Tetragonal Ba9Ga4 from first principles

The starting structure is a guess, made by putting other elements into another crystal's structure, and relaxing or resizing it with learned potentials.

r2SCAN: meta-GGA DFT (our DFT code), gave the structure
HSE06: hybrid DFT (our DFT code), at the r2SCAN geometry
PBEsol: plane-wave DFT (our DFT code), relaxed for itself
MACE-MPA-0: machine-learned potential, relaxed for itself

Computing times, on virtual CPUs of a shared AMD EPYC server
Method | k-points | One run
r2SCAN (our DFT code) | 6×6×6 | 2.5 min on 4 CPUs
r2SCAN (GPAW) | 6×6×6 | not given
PBEsol (our DFT code) | 6×6×6 | 98 s on 2 CPUs
r2SCAN+SOC (our DFT code) | 6×6×6 | 3.8 min on 6 CPUs
HSE06 (our DFT code) | 6×6×6 | 82 s on 16 CPUs
HISS (our DFT code) | 6×6×6 | 2.2 min on 16 CPUs
MACE-MPA-0 | n/a | under 1 s on 1 CPU
One run is the wall time to compute the 13-atom cell from scratch, at fixed geometry with those k-points, plus any analysis of its bands, orbitals and charges, which differs between methods.

HSE06 tends to make a metal's bands too wide and its moments too large, so a GGA is often nearer to measurement. The density of states is a broadened average over interpolated bands, and can be 20% or more from the value at the Fermi level itself.

Formation energy (eV/atom): r2SCAN gives −0.283, PBEsol gives −0.245, MACE-MPA-0 gives −0.218
Volume per atom (Å³): r2SCAN gives 41.38, PBEsol gives 38.46, MACE-MPA-0 gives 42.62
Density of states within 0.4 eV of E_F (states/eV per atom): r2SCAN gives 1.08, HSE06 gives 0.99, PBEsol gives 1.10

It has no band gap in r2SCAN, and the states at the Fermi level are mainly Ga p and Ba d. It has none in HSE06 or HISS either.

At 0 K, MACE-MPA-0 finds almost no stiffness against one strain.

Tetragonal, I4/m (No. 87), with a = 13.668 Å, c = 5.759 Å
Ga 8h (0.2417, 0.0991, 0)
Ba 2a (0, 0, 0), 8h (0.1135, 0.3691, 0), 8h (0.3842, 0.3142, 0)